Relaxed structures from a DFT study of gaseous SnCl3(NEt2); name: trichloro(diethylamido)tin

They can include metastable forms and fragments. An ion may have rearranged or come apart. Learned potentials proposed many of the starting structures.

The neutral form of SnCl3(NEt2) (4 C, 3 Cl, 10 H, 1 N and 1 Sn atoms, singlet), relaxed in ωB97X-D3(BJ):
19
pbc="F F F"
Sn -1.346 -0.501 1.253
Cl -3.11 -1.875 0.76
Cl -2.203 1.247 2.467
Cl 0.037 -1.706 2.645
C 1.145 1.924 0.631
C -0.029 1.619 -0.297
N -0.43 0.21 -0.36
C 0.538 -0.681 -1.004
C -0.025 -2.081 -1.205
H 1.378 3.001 0.619
H 2.054 1.38 0.335
H 0.907 1.648 1.673
H -0.905 2.213 0.007
H 0.212 1.931 -1.329
H 1.489 -0.744 -0.441
H 0.78 -0.236 -1.985
H -0.977 -2.048 -1.756
H 0.687 -2.703 -1.768
H -0.199 -2.598 -0.246

The cation of SnCl3(NEt2) (4 C, 3 Cl, 10 H, 1 N and 1 Sn atoms, charge +1, doublet), relaxed in ωB97X-D3(BJ):
19
pbc="F F F"
Sn -1.63 0.526 1.227
Cl -3.537 -0.444 0.516
Cl -1.749 2.779 1.294
Cl -0.69 -0.35 3.077
C 1.701 1.563 0.086
C 0.528 1.276 -0.871
N -0.244 0.168 -0.35
C -0.033 -1.149 -0.911
C -0.295 -2.295 0.054
H 2.282 2.403 -0.322
H 2.362 0.689 0.177
H 1.343 1.851 1.087
H -0.124 2.161 -0.933
H 0.893 1.018 -1.876
H 0.988 -1.181 -1.327
H -0.719 -1.203 -1.785
H -1.336 -2.312 0.411
H -0.124 -3.246 -0.47
H 0.385 -2.254 0.917

The anion of SnCl3(NEt2) (4 C, 3 Cl, 10 H, 1 N and 1 Sn atoms, charge -1, doublet), relaxed in ωB97X-D3(BJ):
19
pbc="F F F"
Sn -1.036 0.016 1.815
Cl -2.789 -1.617 1.769
Cl -2.441 2.112 1.889
Cl 0.842 -1.465 2.651
C 1.312 1.953 -0.054
C -0.056 1.489 -0.573
N -0.466 0.154 -0.16
C 0.372 -0.9 -0.72
C -0.321 -2.258 -0.743
H 1.545 2.971 -0.412
H 2.122 1.282 -0.381
H 1.32 1.971 1.049
H -0.825 2.204 -0.246
H -0.049 1.521 -1.683
H 1.342 -1.006 -0.194
H 0.613 -0.606 -1.763
H -1.292 -2.19 -1.258
H 0.312 -2.999 -1.261
H -0.504 -2.631 0.275
